Relaxed surfaces of Fe16Ti7MnSi8 (R3m)

Miller indices refer to the conventional cell with roughly a = 8.0 Å, c = 19.5 Å. A slab's termination, or an adsorbate's site, needn't be the most stable one. Unless it was free, the lattice is the bulk crystal's, which may come from another functional.

A (10-14) slab (48 Fe, 3 Mn, 24 Si and 21 Ti atoms, net moment 9.3 μB), relaxed in r2SCAN with the first 32 atoms held:
96
Lattice="7.9666 0 0 0 11.2692 0 0 0 24.6972" pbc="T T F"
Fe 0 0.004 11.335
Ti 3.983 0.008 11.338
Fe 1.974 1.4 11.336
Fe 5.993 1.4 11.336
Si 0 2.823 11.338
Si 3.983 2.825 11.341
Fe 1.989 4.233 11.338
Fe 5.977 4.233 11.338
Ti 0 5.641 11.339
Ti 3.983 5.645 11.336
Fe 1.988 7.05 11.344
Fe 5.979 7.05 11.344
Si 0 8.46 11.338
Si 3.983 8.457 11.338
Fe 1.963 9.888 11.341
Fe 6.003 9.888 11.341
Si 1.992 0.007 13.331
Si 5.975 0.007 13.331
Mn 0 1.373 13.271
Fe 3.983 1.414 13.332
Ti 1.987 2.822 13.333
Ti 5.98 2.822 13.333
Fe 0 4.24 13.333
Si 1.994 5.641 13.333
Si 5.973 5.641 13.333
Fe 0 7.048 13.328
Ti 1.99 8.458 13.332
Ti 5.977 8.458 13.332
Fe 0 9.879 13.311
Fe 3.983 9.867 13.33
Fe 3.983 4.249 13.353
Fe 3.983 7.032 13.362
Ti 0 0.009 7.236
Ti 3.983 0.016 7.235
Fe 2.024 4.207 7.212
Fe 5.943 4.207 7.212
Fe 2.044 7.097 7.195
Fe 5.923 7.097 7.195
Fe 1.989 1.469 7.313
Fe 5.978 1.469 7.313
Ti 0 5.661 7.283
Fe 1.984 9.838 7.338
Fe 5.983 9.838 7.338
Si 0 2.823 7.357
Si 3.983 2.808 7.379
Fe 3.983 5.614 7.366
Si 0 8.484 7.371
Si 3.983 8.512 7.368
Si 2.002 0.002 9.301
Si 5.965 0.002 9.301
Fe 3.983 1.384 9.326
Ti 1.99 2.821 9.337
Ti 5.976 2.821 9.337
Fe 3.983 4.222 9.347
Fe 0 4.255 9.322
Si 1.998 5.635 9.342
Si 5.968 5.635 9.342
Fe 0 7.025 9.326
Mn 3.983 7.015 9.281
Ti 1.994 8.453 9.341
Ti 5.972 8.453 9.341
Fe 3.983 9.9 9.336
Fe 0 1.349 9.385
Fe 0 9.915 9.365
Ti 0 0.025 15.307
Ti 3.983 -0.001 15.318
Fe 2.001 1.442 15.348
Fe 5.965 1.442 15.348
Si 0 2.821 15.321
Si 3.983 2.82 15.337
Fe 2.026 4.237 15.338
Fe 5.94 4.237 15.338
Ti 0 5.634 15.316
Fe 3.983 5.634 15.298
Si 0 8.454 15.347
Si 3.983 8.478 15.326
Fe 1.989 9.84 15.339
Fe 5.977 9.84 15.339
Fe 2.033 7.041 15.353
Fe 5.933 7.041 15.353
Fe 3.983 4.37 17.204
Si 1.989 0.01 17.312
Si 5.978 0.01 17.312
Fe 3.983 1.33 17.316
Si 1.937 5.609 17.324
Si 6.029 5.609 17.324
Fe 0 6.963 17.329
Fe 0 9.937 17.298
Fe 0 1.408 17.39
Ti 2.068 2.821 17.425
Ti 5.899 2.821 17.425
Fe 0 4.203 17.374
Mn 3.983 7.007 17.388
Ti 1.916 8.5 17.44
Ti 6.051 8.5 17.44
Fe 3.983 9.868 17.368

A (10-14) slab (48 Fe, 3 Mn, 24 Si and 21 Ti atoms, net moment 15.2 μB), relaxed in r2SCAN with the first 32 atoms held:
96
Lattice="7.9666 0 0 0 11.2692 0 0 0 24.7282" pbc="T T F"
Mn 3.983 7.005 11.335
Si 1.99 0.004 11.397
Si 5.977 0.004 11.397
Fe 0 1.395 11.426
Fe 3.983 1.411 11.392
Ti 1.994 2.821 11.396
Ti 5.973 2.821 11.396
Fe 0 4.23 11.394
Fe 3.983 4.242 11.375
Si 1.992 5.639 11.395
Si 5.975 5.639 11.395
Fe 0 7.045 11.396
Ti 1.996 8.454 11.397
Ti 5.97 8.454 11.397
Fe 0 9.88 11.417
Fe 3.983 9.871 11.397
Fe 0 0.004 13.384
Ti 3.983 0.008 13.387
Fe 1.974 1.4 13.385
Fe 5.993 1.4 13.385
Si 0 2.823 13.388
Si 3.983 2.825 13.39
Fe 1.989 4.233 13.387
Fe 5.977 4.233 13.387
Ti 0 5.641 13.388
Ti 3.983 5.645 13.385
Fe 1.988 7.05 13.393
Fe 5.979 7.05 13.393
Si 0 8.46 13.387
Si 3.983 8.457 13.387
Fe 1.963 9.888 13.39
Fe 6.003 9.888 13.39
Mn 0 1.36 7.076
Ti 2.086 2.872 7.323
Ti 5.881 2.872 7.323
Ti 1.992 8.463 7.27
Ti 5.974 8.463 7.27
Fe 3.983 1.326 7.386
Fe 0 4.268 7.372
Si 1.967 5.63 7.42
Si 5.999 5.63 7.42
Fe 0 6.996 7.407
Fe 0 9.926 7.384
Fe 3.983 9.874 7.409
Si 2.044 11.25 7.413
Si 5.923 11.25 7.413
Fe 3.983 4.361 7.49
Fe 3.983 6.947 7.527
Ti 0 0.011 9.401
Ti 3.983 0.007 9.408
Fe 1.98 1.438 9.374
Fe 5.987 1.438 9.374
Si 0 2.821 9.353
Si 3.983 2.802 9.381
Fe 2.029 4.231 9.39
Fe 5.938 4.231 9.39
Ti 0 5.63 9.404
Fe 3.983 5.626 9.437
Fe 2.022 7.042 9.376
Fe 5.945 7.042 9.376
Si 0 8.453 9.379
Si 3.983 8.466 9.408
Fe 1.984 9.836 9.378
Fe 5.983 9.836 9.378
Si 2.014 0.002 15.43
Si 5.953 0.002 15.43
Mn 0 1.336 15.363
Fe 3.983 1.39 15.398
Ti 1.985 2.829 15.393
Ti 5.981 2.829 15.393
Fe 3.983 4.243 15.39
Fe 0 4.263 15.409
Si 1.997 5.642 15.385
Si 5.969 5.642 15.385
Fe 0 7.026 15.411
Fe 3.983 7.046 15.391
Ti 1.989 8.453 15.394
Ti 5.978 8.453 15.394
Fe 0 9.921 15.352
Fe 3.983 9.893 15.394
Si 3.983 2.807 17.35
Si 3.983 8.474 17.346
Fe 1.988 1.475 17.403
Fe 5.978 1.475 17.403
Si 0 2.83 17.371
Fe 3.983 5.639 17.354
Si 0 8.468 17.368
Fe 1.995 9.814 17.409
Fe 5.972 9.814 17.409
Ti 0 0.021 17.495
Ti 3.983 0.01 17.499
Fe 2.02 4.243 17.524
Fe 5.947 4.243 17.524
Ti 0 5.647 17.483
Fe 2.017 7.051 17.522
Fe 5.949 7.051 17.522

A (11-20) slab (48 Fe, 3 Mn, 24 Si and 21 Ti atoms, net moment 12.6 μB), relaxed in r2SCAN with the first 32 atoms held:
96
Lattice="7.9704 0 0 0.0077 11.2692 0 0 0 24.6864" pbc="T T F"
Fe 3.991 4.248 11.333
Fe 3.988 7.029 11.344
Si 1.993 0 11.362
Si 5.98 0 11.363
Fe 3.992 1.41 11.358
Fe 7.97 1.395 11.38
Ti 1.997 2.816 11.366
Ti 5.981 2.817 11.359
Fe 0.003 4.227 11.364
Si 1.998 5.635 11.36
Si 5.982 5.635 11.361
Fe 0.011 7.045 11.365
Ti 2 8.452 11.364
Ti 5.986 8.45 11.357
Fe 0.01 9.883 11.39
Fe 3.992 9.862 11.359
Ti 3.983 0.005 13.353
Mn 1.934 1.367 13.353
Fe 6.01 1.391 13.353
Si 0.002 2.817 13.353
Si 3.987 2.817 13.353
Fe 1.997 4.233 13.353
Fe 5.98 4.226 13.353
Ti 0.005 5.635 13.353
Ti 3.989 5.637 13.353
Fe 1.995 7.041 13.353
Fe 5.984 7.041 13.353
Si 0.006 8.455 13.353
Si 3.994 8.454 13.353
Fe 1.98 9.872 13.353
Fe 6.007 9.876 13.353
Fe 7.975 11.267 13.353
Ti 2.004 8.458 7.249
Ti 1.991 2.802 7.265
Ti 5.982 2.801 7.272
Ti 5.987 8.454 7.262
Fe 3.986 9.925 7.338
Si 2.023 0.026 7.369
Si 5.948 0.028 7.369
Fe 0.006 1.32 7.399
Fe 3.985 1.355 7.378
Fe 0.011 4.294 7.365
Si 1.962 5.62 7.379
Si 6.025 5.615 7.37
Fe 0.017 6.979 7.365
Fe 0.014 9.952 7.365
Fe 3.986 4.353 7.476
Fe 3.988 6.907 7.467
Si 0.005 2.835 9.341
Si 3.985 2.797 9.346
Fe 2.044 7.036 9.35
Mn 5.925 7.03 9.332
Si 7.973 8.447 9.345
Fe 1.999 9.834 9.346
Fe 5.988 9.85 9.347
Ti 3.986 0.004 9.375
Fe 1.983 1.435 9.353
Fe 5.988 1.437 9.352
Fe 2.031 4.221 9.354
Fe 5.942 4.218 9.352
Fe 3.995 5.634 9.408
Ti 7.97 5.635 9.379
Si 3.995 8.472 9.362
Ti 0.008 11.263 9.396
Fe 7.961 1.344 15.333
Ti 1.989 2.816 15.341
Fe 3.991 4.242 15.345
Si 2.007 5.635 15.343
Ti 1.99 8.455 15.325
Fe 3.991 9.885 15.35
Fe 7.97 9.923 15.31
Si 2.007 0.009 15.373
Fe 3.992 1.385 15.374
Ti 5.981 2.825 15.365
Fe 0.004 4.259 15.366
Si 5.976 5.637 15.393
Fe 0.013 7.021 15.363
Fe 3.994 7.042 15.357
Ti 5.992 8.429 15.375
Si 5.962 11.253 15.387
Si 3.999 2.825 17.318
Si 7.95 2.824 17.349
Fe 3.92 5.599 17.301
Si 0.034 8.476 17.326
Si 3.909 8.521 17.288
Fe 1.974 9.856 17.303
Fe 5.97 1.436 17.39
Fe 1.99 1.488 17.362
Ti 0.055 5.61 17.39
Fe 2.017 7.077 17.432
Fe 5.961 9.813 17.367
Ti 0.019 0.026 17.472
Ti 3.944 0.031 17.485
Fe 2.019 4.188 17.476
Fe 5.949 4.2 17.463
Mn 5.865 7.091 17.83

A (0001) slab (32 Fe, 2 Mn, 16 Si and 14 Ti atoms, net moment 14.6 μB), relaxed in r2SCAN with the first 24 atoms held:
64
Lattice="7.9666 0 0 -3.9833 6.8992 0 0 0 26.9045" pbc="T T F"
Fe 2.01 1.16 11.408
Fe 5.957 1.16 11.408
Fe 0 4.599 11.417
Fe 3.983 4.579 11.408
Si 0 0 12.234
Si 3.983 0 12.232
Si -1.992 3.45 12.232
Si 1.992 3.45 12.232
Fe 0 2.302 13.045
Mn 3.983 2.3 12.972
Fe -1.989 5.748 13.045
Fe 1.989 5.748 13.045
Ti 1.996 1.153 13.859
Ti 5.97 1.153 13.859
Ti 0 4.599 13.86
Ti 3.983 4.594 13.859
Fe 0 0 14.699
Fe -1.988 3.452 14.678
Fe 1.988 3.452 14.678
Fe 0 6.895 14.678
Si 0 2.298 15.487
Si 3.983 2.3 15.486
Si -1.994 5.75 15.487
Si 1.994 5.75 15.487
Ti 0 0 7.339
Ti 3.983 0.121 7.372
Ti 2.096 3.389 7.372
Ti 5.871 3.389 7.372
Fe 0 2.307 8.184
Fe -1.985 5.746 8.184
Fe 1.985 5.746 8.184
Fe 3.983 2.3 8.331
Si 1.969 1.137 8.938
Si 5.998 1.137 8.938
Si 3.983 4.626 8.938
Si 0 4.599 8.953
Fe 0 0 9.753
Fe 3.983 0.053 9.776
Fe 2.037 3.423 9.776
Fe 5.929 3.423 9.776
Ti 0 2.299 10.598
Fe 3.983 2.3 10.641
Ti -1.992 5.75 10.598
Ti 1.992 5.75 10.598
Fe 1.951 1.126 16.309
Fe 6.016 1.126 16.309
Fe 0 4.599 16.283
Fe 3.983 4.647 16.309
Ti -1.987 3.453 17.106
Ti 1.987 3.453 17.106
Ti 0 6.893 17.106
Fe 0 0 17.172
Fe 3.983 2.3 17.948
Fe 0 2.28 18.111
Fe -2.009 5.759 18.111
Fe 2.009 5.759 18.111
Si 2.071 1.196 18.687
Si 5.896 1.196 18.687
Si 3.983 4.508 18.687
Si 0 4.599 18.651
Fe -1.973 3.46 19.472
Fe 1.973 3.46 19.472
Fe 0 6.878 19.472
Mn 0 0 19.652

A (10-11) slab (32 Fe, 2 Mn, 16 Si and 14 Ti atoms, net moment 9.9 μB), relaxed in r2SCAN with the first 24 atoms held:
64
Lattice="7.9666 0 0 -3.9833 6.9037 0 0 0 26.906" pbc="T T F"
Fe 0 0.003 11.423
Fe -1.963 3.475 11.41
Fe 1.963 3.475 11.41
Mn 0 6.838 11.396
Si 0 2.307 12.232
Si 3.983 2.305 12.234
Si -1.992 5.757 12.234
Si 1.992 5.757 12.234
Fe 0 4.605 13.024
Fe 3.983 4.606 13.047
Fe 1.988 1.159 13.051
Fe 5.979 1.159 13.051
Ti 0 0.006 13.86
Ti 3.983 0.007 13.855
Ti -1.99 3.457 13.862
Ti 1.99 3.457 13.862
Fe 0 2.303 14.672
Fe 3.983 2.31 14.709
Fe -1.994 5.759 14.672
Fe 1.994 5.759 14.672
Si 1.994 1.157 15.488
Si 5.973 1.157 15.488
Si 0 4.611 15.487
Si 3.983 4.608 15.487
Ti 3.983 2.302 7.337
Ti 0 2.425 7.378
Ti -1.876 5.676 7.379
Ti 1.876 5.676 7.379
Fe 1.986 1.143 8.176
Fe 5.981 1.143 8.176
Fe 3.983 4.604 8.179
Fe 0 4.593 8.377
Si 3.983 0.03 8.949
Si 2.019 3.43 8.945
Si 5.947 3.43 8.945
Si 3.983 6.9 8.954
Fe 0 2.333 9.766
Fe 3.983 2.309 9.76
Fe -1.957 5.725 9.766
Fe 1.957 5.725 9.766
Ti 1.997 1.147 10.603
Ti 5.969 1.147 10.603
Ti 3.983 4.606 10.599
Fe 0 4.603 10.656
Fe 0 0 16.291
Fe 3.983 0.015 16.303
Fe 2.015 3.461 16.311
Fe 5.951 3.461 16.311
Ti 0 2.293 17.115
Fe 3.983 2.263 17.115
Ti -1.984 5.782 17.123
Ti 1.984 5.782 17.123
Fe 0 4.604 17.974
Fe 2.05 1.199 18.128
Fe 5.916 1.199 18.128
Mn 3.983 4.56 18.135
Si 0 0.033 18.671
Si -1.907 3.47 18.702
Si 1.907 3.47 18.702
Si 0 6.8 18.721
Fe 3.983 2.28 19.429
Fe 0 2.292 19.511
Fe -2.06 5.723 19.515
Fe 2.06 5.723 19.515

A (01-12) slab (32 Fe, 2 Mn, 16 Si and 14 Ti atoms, net moment 5.7 μB), relaxed in r2SCAN with the first 32 atoms held:
64
Lattice="7.9666 0 0 0 7.9704 0 0 0 24.5636" pbc="T T F"
Fe 0 0.005 10.167
Ti 3.983 0.007 10.171
Si 1.992 2.001 10.169
Si 5.975 2.001 10.169
Ti 0 3.991 10.174
Ti 3.983 3.994 10.17
Si 1.99 5.988 10.169
Si 5.977 5.988 10.169
Mn 0 1.942 11.536
Fe 1.974 0.007 11.564
Fe 5.993 0.007 11.564
Fe 3.983 2.003 11.576
Fe 1.995 4 11.579
Fe 5.971 4 11.579
Fe 0 6.018 11.56
Fe 3.983 5.984 11.576
Si 0 0.01 12.986
Si 3.983 0.012 12.988
Ti 1.987 2.005 12.985
Ti 5.98 2.005 12.985
Si 0 3.995 12.986
Si 3.983 3.995 12.989
Ti 1.994 5.989 12.986
Ti 5.973 5.989 12.986
Fe 1.989 0.01 14.396
Fe 5.977 0.01 14.396
Fe 0 2.005 14.402
Fe 3.983 2.026 14.411
Fe 2.02 3.999 14.417
Fe 5.947 3.999 14.417
Fe 0 5.988 14.395
Fe 3.983 5.969 14.406
Ti 1.985 2.016 7.221
Ti 5.982 2.016 7.221
Ti 1.984 5.978 7.223
Ti 5.983 5.978 7.223
Si 0 0.006 7.365
Si 3.983 0.008 7.4
Si 0 3.996 7.393
Si 3.983 3.993 7.379
Fe 1.965 0.007 8.702
Fe 6.001 0.007 8.702
Fe 0 1.969 8.71
Fe 3.983 2.009 8.701
Fe 1.993 3.994 8.702
Fe 5.974 3.994 8.702
Fe 0 6.009 8.717
Fe 3.983 5.976 8.7
Ti 0 0.023 15.847
Si 1.999 1.971 15.803
Si 5.967 1.971 15.803
Ti 0 3.99 15.828
Si 1.979 5.966 15.779
Si 5.988 5.966 15.779
Fe 3.983 4.016 15.872
Ti 3.983 7.94 15.863
Fe 3.983 2.154 17.339
Fe 0 2.137 17.396
Fe 2.049 3.864 17.403
Fe 5.917 3.864 17.403
Fe 0 6.073 17.381
Fe 1.934 7.836 17.461
Fe 6.032 7.836 17.461
Mn 3.983 5.925 17.629
